Relaxed structures: R-3c Ga2O3(01-12) on R-3m Sr3V2O8(0001)

2 cells of Ga2O3(01-12) on 2 of Sr3V2O8(0001), with [01-1-1] along [1-210]; the film is strained by +4.9% and −3.1% in the plane and −0.4% along its normal. The learned potential PET-MAD placed the film on the substrate, for up to three pairs of terminations. DFT then relaxed up to 6 Å on each side of the interface, with the rest of the substrate held and the rest of the film rigid, and the same atoms of each slab alone.

The interface (40 Ga, 108 O, 18 Sr and 12 V atoms), relaxed in r2SCAN+rVV10:
178
Lattice="5.5787 0 0 0 9.6626 0 0 0 50.4" pbc="T T F"
Sr 5.482 0.011 6.681
Sr 2.693 4.842 6.681
O 2.416 0.122 6.923
O 5.205 4.954 6.923
O 4.235 2.178 7.111
O 1.445 7.01 7.111
O 1.511 2.726 7.311
O 4.301 7.558 7.311
V 2.739 1.606 7.694
V 5.528 6.438 7.694
O 2.981 4.674 8.961
O 0.191 9.505 8.961
Sr 5.414 3.414 9.099
Sr 2.624 8.245 9.099
O 2.885 1.289 9.367
O 0.095 6.12 9.367
V 5.573 0.002 10.64
V 2.783 4.833 10.64
O 5.508 1.635 11.134
O 2.719 6.466 11.134
O 1.397 3.992 11.171
O 4.187 8.823 11.171
O 4.156 4.078 11.306
O 1.367 8.909 11.306
Sr 2.789 1.61 11.779
Sr 0 6.442 11.779
Sr 0 3.221 13.199
Sr 2.789 8.052 13.199
O 1.395 0.806 13.797
O 4.183 0.806 13.797
O 2.789 3.22 13.797
O 1.394 5.637 13.797
O 4.185 5.637 13.797
O 0 8.051 13.797
V 0 0 14.382
V 2.789 4.831 14.382
O 0 3.221 15.609
O 2.789 8.052 15.609
Sr 2.789 1.61 15.845
Sr 0 6.442 15.845
O 0 0 16.081
O 2.789 4.831 16.081
V 0 3.221 17.308
V 2.789 8.052 17.308
O 2.789 0.001 17.893
O 1.395 2.415 17.893
O 4.183 2.415 17.893
O 0 4.832 17.893
O 1.394 7.247 17.893
O 4.185 7.247 17.893
Sr 0 0 18.491
Sr 2.789 4.831 18.491
Sr 2.789 1.61 19.911
Sr 0 6.442 19.911
O 5.448 1.671 20.335
O 2.599 6.472 20.416
O 4.266 8.675 20.539
O 1.553 3.874 20.619
O 4.354 4.283 20.594
O 1.421 8.964 20.553
V 0.036 3.204 21.076
V 2.762 8.043 21.077
O 2.959 1.259 22.222
Sr 5.478 0.191 22.562
Sr 2.861 5.119 22.588
O 5.529 2.839 22.707
O 2.774 7.781 22.745
O 0.448 5.701 23.096
V 2.8 1.723 23.856
O 2.677 3.369 24.199
O 5.258 7.971 24.351
O 1.434 0.935 24.504
V 0.237 6.41 24.628
O 4.143 1.02 24.656
Sr 0.024 2.98 25.133
Sr 2.869 8.587 25.106
O 4.742 5.373 25.538
O 1.725 6.471 25.536
O 1.176 3.839 27.132
O 3.974 7.917 27.149
O 4.024 3.056 27.151
O 1.239 8.735 27.163
Ga 4.684 4.795 27.393
Ga 1.892 6.997 27.443
Ga 2.237 2.406 27.582
Ga 5.018 9.38 27.572
O 3.285 0.827 28.077
O 0.487 1.298 28.065
O 3.11 5.65 28.136
O 0.324 6.124 28.163
Ga 4.611 2.268 28.907
Ga 1.549 4.656 28.943
Ga 1.819 9.519 28.905
Ga 4.347 7.115 28.953
O 5.268 3.967 29.341
O 2.476 7.809 29.341
O 2.495 3.046 29.365
O 5.279 8.737 29.362
O 1.564 0.591 30.663
O 4.354 1.526 30.665
O 1.513 5.423 30.71
O 4.3 6.351 30.712
Ga 2.361 2.276 31.07
Ga 5.12 4.675 31.084
Ga 2.327 7.099 31.085
Ga 5.148 9.502 31.068
O 0.794 3.196 31.823
O 3.581 3.733 31.831
O 0.79 8.044 31.831
O 3.581 8.579 31.82
Ga 4.805 2.278 32.551
Ga 2.017 4.666 32.551
Ga 4.805 7.109 32.551
Ga 2.017 9.497 32.551
O 0.038 0.589 32.894
O 2.829 1.525 32.894
O 0.038 5.42 32.894
O 2.829 6.356 32.894
O 4.66 3.006 34.318
O 1.872 3.943 34.318
O 4.66 7.838 34.318
O 1.872 8.774 34.318
Ga 2.688 2.256 34.661
Ga 5.476 4.696 34.662
Ga 2.688 7.087 34.661
Ga 5.476 9.528 34.662
O 3.916 0.793 35.413
O 1.126 1.322 35.413
O 3.916 5.625 35.413
O 1.126 6.153 35.413
Ga 5.146 2.25 36.166
Ga 2.355 4.693 36.166
Ga 5.146 7.082 36.166
Ga 2.355 9.525 36.166
O 3.167 3.005 36.509
O 0.38 3.941 36.509
O 3.167 7.836 36.509
O 0.38 8.772 36.509
O 2.21 0.591 37.934
O 5 1.528 37.933
O 2.21 5.422 37.934
O 5 6.359 37.933
Ga 3.026 2.281 38.277
Ga 0.238 4.672 38.276
Ga 3.026 7.112 38.277
Ga 0.238 9.503 38.276
O 1.466 3.209 39.029
O 4.255 3.737 39.028
O 1.466 8.04 39.029
O 4.255 8.569 39.028
Ga 5.482 2.284 39.771
Ga 2.692 4.667 39.77
Ga 5.482 7.115 39.771
Ga 2.692 9.498 39.77
O 0.716 0.604 40.149
O 3.506 1.512 40.149
O 0.716 5.435 40.149
O 3.506 6.344 40.149
O 5.341 3.036 41.494
O 2.553 3.914 41.493
O 5.341 7.867 41.494
O 2.553 8.745 41.493
Ga 3.339 2.218 41.93
Ga 0.55 4.731 41.931
Ga 3.339 7.05 41.93
Ga 0.55 9.562 41.931
O 4.608 0.818 42.752
O 1.818 1.299 42.751
O 4.608 5.649 42.752
O 1.818 6.13 42.751
Ga 0.13 2.408 43.304
Ga 2.92 4.543 43.304
Ga 0.13 7.239 43.304
Ga 2.92 9.374 43.304
O 3.895 3.03 43.708
O 1.106 3.918 43.709
O 3.895 7.861 43.708
O 1.106 8.75 43.709

The strained slab of R-3c Ga2O3(01-12) alone (40 Ga and 60 O atoms), relaxed in r2SCAN+rVV10:
100
Lattice="5.5787 0 0 0 9.6626 0 0 0 30.24" pbc="T T F"
O 3.934 3.029 6.845
O 1.145 3.916 6.845
O 3.934 7.86 6.845
O 1.145 8.747 6.844
Ga 2.125 2.405 7.244
Ga 4.915 4.539 7.244
Ga 2.125 7.236 7.244
Ga 4.915 9.37 7.244
O 3.239 0.809 7.792
O 0.45 1.304 7.794
O 3.239 5.64 7.793
O 0.45 6.135 7.793
Ga 4.5 2.216 8.61
Ga 1.711 4.728 8.61
Ga 4.5 7.048 8.609
Ga 1.711 9.559 8.609
O 2.484 3.031 9.054
O 5.274 3.914 9.054
O 2.485 7.862 9.054
O 5.275 8.745 9.054
O 1.541 0.599 10.387
O 4.33 1.514 10.387
O 1.541 5.431 10.387
O 4.33 6.346 10.387
Ga 2.349 2.28 10.773
Ga 5.138 4.665 10.773
Ga 2.349 7.111 10.773
Ga 5.139 9.497 10.773
O 0.794 3.209 11.526
O 3.583 3.737 11.525
O 0.794 8.039 11.526
O 3.583 8.569 11.526
Ga 4.809 2.278 12.251
Ga 2.021 4.667 12.251
Ga 4.809 7.11 12.251
Ga 2.021 9.498 12.251
O 0.042 0.59 12.594
O 2.833 1.526 12.594
O 0.042 5.421 12.594
O 2.833 6.357 12.594
O 4.664 3.007 14.018
O 1.876 3.944 14.018
O 4.664 7.838 14.018
O 1.876 8.775 14.018
Ga 2.692 2.257 14.361
Ga 5.48 4.697 14.362
Ga 2.692 7.088 14.361
Ga 5.48 9.528 14.362
O 3.92 0.794 15.114
O 1.13 1.322 15.113
O 3.92 5.625 15.114
O 1.13 6.154 15.113
Ga 5.149 2.251 15.866
Ga 2.359 4.694 15.867
Ga 5.149 7.082 15.866
Ga 2.359 9.525 15.867
O 3.171 3.006 16.209
O 0.383 3.941 16.209
O 3.171 7.837 16.209
O 0.383 8.773 16.209
O 2.214 0.591 17.634
O 5.004 1.528 17.633
O 2.214 5.423 17.634
O 5.004 6.36 17.633
Ga 3.03 2.281 17.977
Ga 0.242 4.673 17.976
Ga 3.03 7.113 17.977
Ga 0.242 9.504 17.976
O 1.47 3.21 18.729
O 4.259 3.738 18.729
O 1.47 8.041 18.729
O 4.259 8.569 18.729
Ga 5.486 2.284 19.471
Ga 2.696 4.667 19.47
Ga 5.486 7.116 19.471
Ga 2.696 9.499 19.47
O 0.72 0.605 19.849
O 3.51 1.513 19.849
O 0.72 5.436 19.849
O 3.51 6.344 19.849
O 5.345 3.037 21.194
O 2.557 3.915 21.193
O 5.345 7.868 21.194
O 2.557 8.746 21.193
Ga 3.343 2.219 21.631
Ga 0.554 4.731 21.631
Ga 3.343 7.05 21.631
Ga 0.554 9.563 21.631
O 4.612 0.818 22.452
O 1.822 1.3 22.451
O 4.612 5.65 22.452
O 1.822 6.131 22.451
Ga 0.134 2.408 23.004
Ga 2.924 4.543 23.004
Ga 0.134 7.24 23.004
Ga 2.924 9.374 23.004
O 3.899 3.03 23.408
O 1.11 3.919 23.41
O 3.899 7.862 23.408
O 1.11 8.751 23.41
